Relaxed structures: Pm-3m MgAg(100) on Fm-3m CaS(100)

8 cells of MgAg(100) on 5 of CaS(100), with [01-1] along [01-3]; the film is strained by −3.3% and −3.3% in the plane and +5.3% along its normal. The learned potential PET-MAD placed the film on the substrate, for up to three pairs of terminations. DFT then relaxed up to 6 Å on each side of the interface, with the rest of the substrate held and the rest of the film rigid, and the same atoms of each slab alone.

The strained slab of Pm-3m MgAg(100) alone (32 Ag and 32 Mg atoms), relaxed in r2SCAN+rVV10:
64
Lattice="4.0193 8.0386 0 -8.0386 4.0193 0 0 0 25.6" pbc="T T F"
Ag -3.159 2.26 6.758
Ag -0.144 3.264 6.758
Ag -7.178 4.269 6.758
Ag -4.163 5.274 6.758
Ag -1.149 6.279 6.758
Ag 1.865 7.284 6.758
Ag -5.168 8.288 6.758
Ag -2.154 9.293 6.758
Mg -1.149 1.255 8.428
Mg -5.168 3.264 8.428
Mg -2.154 4.269 8.428
Mg 0.861 5.274 8.428
Mg -6.173 6.279 8.428
Mg -3.159 7.284 8.428
Mg -0.144 8.289 8.428
Mg -4.163 10.298 8.428
Ag -3.158 2.259 10.246
Ag -0.144 3.264 10.246
Ag -7.177 4.269 10.246
Ag -4.163 5.274 10.246
Ag -1.149 6.279 10.246
Ag 1.866 7.284 10.246
Ag -5.168 8.288 10.246
Ag -2.153 9.293 10.246
Mg -1.148 1.254 11.954
Mg -5.168 3.264 11.954
Mg -2.153 4.269 11.954
Mg 0.861 5.274 11.954
Mg -6.172 6.279 11.954
Mg -3.158 7.284 11.954
Mg -0.143 8.288 11.954
Mg -4.163 10.298 11.954
Ag -3.158 2.259 13.685
Ag -0.143 3.264 13.685
Ag -7.177 4.269 13.685
Ag -4.163 5.274 13.685
Ag -1.148 6.279 13.685
Ag 1.866 7.284 13.685
Ag -5.168 8.288 13.685
Ag -2.153 9.293 13.685
Mg -1.149 1.254 15.386
Mg -5.168 3.264 15.386
Mg -2.154 4.269 15.386
Mg 0.861 5.273 15.386
Mg -6.173 6.278 15.386
Mg -3.158 7.283 15.386
Mg -0.144 8.288 15.386
Mg -4.163 10.297 15.386
Ag -3.159 2.261 17.129
Ag -0.144 3.266 17.129
Ag -7.178 4.271 17.129
Ag -4.163 5.276 17.129
Ag -1.149 6.28 17.129
Ag 1.866 7.285 17.129
Ag -5.168 8.29 17.129
Ag -2.154 9.295 17.129
Mg -1.15 1.255 18.77
Mg -5.169 3.265 18.77
Mg -2.155 4.269 18.77
Mg 0.859 5.274 18.77
Mg -6.174 6.279 18.77
Mg -3.16 7.284 18.77
Mg -0.145 8.289 18.77
Mg -4.165 10.298 18.77

The interface (32 Ag, 35 Ca, 32 Mg and 35 S atoms), relaxed in r2SCAN+rVV10:
134
Lattice="4.0193 8.0386 0 -8.0386 4.0193 0 0 0 46.08" pbc="T T F"
S -2.006 2.008 7.099
S -6.026 6.027 7.099
S -2.006 6.027 7.099
S 2.013 6.027 7.099
S -2.006 10.046 7.099
Ca -4.016 4.017 7.18
Ca 0.003 4.017 7.18
Ca -4.016 8.036 7.18
Ca 0.003 8.036 7.18
Ca -4.016 12.055 7.18
Ca -2.007 2.009 9.939
Ca -6.027 6.028 9.939
Ca -2.007 6.028 9.939
Ca 2.012 6.028 9.939
Ca -2.007 10.047 9.939
S 0 -0.001 9.973
S -4.019 4.019 9.973
S 0 4.019 9.973
S -4.019 8.038 9.973
S 0 8.038 9.973
Ca 0 0 12.796
S -2.01 2.01 12.796
Ca -4.019 4.019 12.796
Ca 0 4.019 12.796
S -6.029 6.029 12.796
S -2.01 6.029 12.796
S 2.01 6.029 12.796
Ca -4.019 8.039 12.796
Ca 0 8.039 12.796
S -2.01 10.048 12.796
S 0 0 15.638
Ca -2.01 2.01 15.638
S -4.019 4.019 15.638
S 0 4.019 15.638
Ca -6.029 6.029 15.638
Ca -2.01 6.029 15.638
Ca 2.01 6.029 15.638
S -4.019 8.039 15.638
S 0 8.039 15.638
Ca -2.01 10.048 15.638
Ca 0 0 18.48
S -2.01 2.01 18.48
Ca -4.019 4.019 18.48
Ca 0 4.019 18.48
S -6.029 6.029 18.48
S -2.01 6.029 18.48
S 2.01 6.029 18.48
Ca -4.019 8.039 18.48
Ca 0 8.039 18.48
S -2.01 10.048 18.48
S -0.002 0.004 21.302
Ca -2.003 2.002 21.311
S -4.016 4.017 21.3
S -0.003 4.018 21.294
Ca -6.026 6.037 21.313
Ca -2.018 6.019 21.313
Ca 1.998 6.032 21.315
S -4.028 8.037 21.304
S -0.003 8.031 21.302
Ca -2.012 10.046 21.282
S -2.011 10.047 24.047
Ca -7.993 4.006 24.091
Ca -4.035 3.969 24.086
Ca -0.009 4.016 24.079
Ca -0.05 8.044 24.09
Ca -4.015 8.084 24.095
S -1.947 1.979 24.175
S -2.044 5.956 24.178
S 1.935 6.049 24.182
S -6.012 6.094 24.178
Mg -1.271 1.895 26.777
Mg -2.137 5.209 26.788
Mg 1.152 6.093 26.796
Mg -5.978 6.805 26.784
Mg -5.105 3.883 27.312
Mg -3.046 8.104 27.337
Mg -0.157 9.027 27.329
Mg -3.975 10.988 27.321
Ag -0.052 3.985 28.306
Ag -2.933 3.06 28.703
Ag -7.169 5.133 28.69
Ag -0.989 6.865 28.731
Ag -5.221 8.937 28.717
Ag -4.07 5.987 28.757
Ag 1.959 8.01 28.757
Ag -2.062 10.016 29.052
Mg -1.046 2.012 30.514
Mg -2.031 4.973 30.521
Mg 0.938 5.96 30.52
Mg -6.122 7.008 30.514
Mg -5.062 4.033 30.557
Mg -3.093 7.958 30.562
Mg -0.006 8.992 30.561
Mg -4.12 11.041 30.558
Ag -3.07 2.98 32.361
Ag -0.056 3.985 32.361
Ag -7.09 4.99 32.361
Ag -4.075 5.995 32.361
Ag -1.061 6.999 32.361
Ag 1.954 8.004 32.361
Ag -5.08 9.009 32.361
Ag -2.066 10.014 32.361
Mg -1.061 1.975 34.092
Mg -5.08 3.985 34.092
Mg -2.066 4.99 34.092
Mg 0.949 5.995 34.092
Mg -6.085 6.999 34.092
Mg -3.07 8.004 34.092
Mg -0.056 9.009 34.092
Mg -4.075 11.019 34.092
Ag -3.072 2.981 35.803
Ag -0.058 3.986 35.803
Ag -7.091 4.99 35.803
Ag -4.077 5.995 35.803
Ag -1.062 7 35.803
Ag 1.952 8.005 35.803
Ag -5.082 9.01 35.803
Ag -2.067 10.015 35.803
Mg -1.063 1.975 37.547
Mg -5.083 3.985 37.547
Mg -2.068 4.99 37.547
Mg 0.946 5.994 37.547
Mg -6.087 6.999 37.547
Mg -3.073 8.004 37.547
Mg -0.058 9.009 37.547
Mg -4.078 11.019 37.547
Ag -3.074 2.982 39.217
Ag -0.06 3.987 39.217
Ag -7.093 4.991 39.217
Ag -4.079 5.996 39.217
Ag -1.065 7.001 39.217
Ag 1.95 8.006 39.217
Ag -5.084 9.011 39.217
Ag -2.069 10.016 39.217

The strained slab of Pm-3m MgAg(100) alone (32 Ag and 32 Mg atoms), relaxed in r2SCAN+rVV10:
64
Lattice="4.0193 8.0386 0 -8.0386 4.0193 0 0 0 25.6" pbc="T T F"
Mg -1.074 1.966 6.661
Mg -5.093 3.976 6.661
Mg -2.079 4.98 6.661
Mg 0.936 5.985 6.661
Mg -6.098 6.99 6.661
Mg -3.083 7.995 6.66
Mg -0.069 9 6.66
Mg -4.088 11.009 6.66
Ag -3.084 2.971 8.341
Ag -0.069 3.976 8.341
Ag -7.103 4.98 8.341
Ag -4.088 5.986 8.341
Ag -1.074 6.99 8.341
Ag 1.94 7.995 8.341
Ag -5.093 9 8.341
Ag -2.079 10.005 8.342
Mg -1.074 1.966 10.112
Mg -5.093 3.976 10.112
Mg -2.079 4.981 10.112
Mg 0.936 5.986 10.112
Mg -6.098 6.99 10.112
Mg -3.084 7.995 10.112
Mg -0.069 9 10.112
Mg -4.088 11.01 10.112
Ag -3.083 2.971 11.921
Ag -0.069 3.976 11.921
Ag -7.103 4.981 11.921
Ag -4.088 5.985 11.921
Ag -1.074 6.99 11.921
Ag 1.941 7.995 11.921
Ag -5.093 9 11.921
Ag -2.079 10.005 11.921
Mg -1.074 1.966 13.651
Mg -5.093 3.976 13.651
Mg -2.079 4.981 13.651
Mg 0.936 5.985 13.651
Mg -6.098 6.99 13.651
Mg -3.084 7.995 13.651
Mg -0.069 9 13.651
Mg -4.088 11.009 13.651
Ag -3.085 2.971 15.362
Ag -0.071 3.976 15.362
Ag -7.105 4.981 15.362
Ag -4.09 5.986 15.362
Ag -1.076 6.991 15.362
Ag 1.939 7.996 15.362
Ag -5.095 9.001 15.362
Ag -2.08 10.005 15.362
Mg -1.077 1.966 17.106
Mg -5.096 3.976 17.106
Mg -2.081 4.98 17.106
Mg 0.933 5.985 17.106
Mg -6.101 6.99 17.106
Mg -3.086 7.995 17.106
Mg -0.072 9 17.106
Mg -4.091 11.009 17.106
Ag -3.087 2.973 18.776
Ag -0.073 3.977 18.776
Ag -7.107 4.982 18.776
Ag -4.092 5.987 18.776
Ag -1.078 6.992 18.776
Ag 1.937 7.997 18.776
Ag -5.097 9.002 18.776
Ag -2.082 10.006 18.776
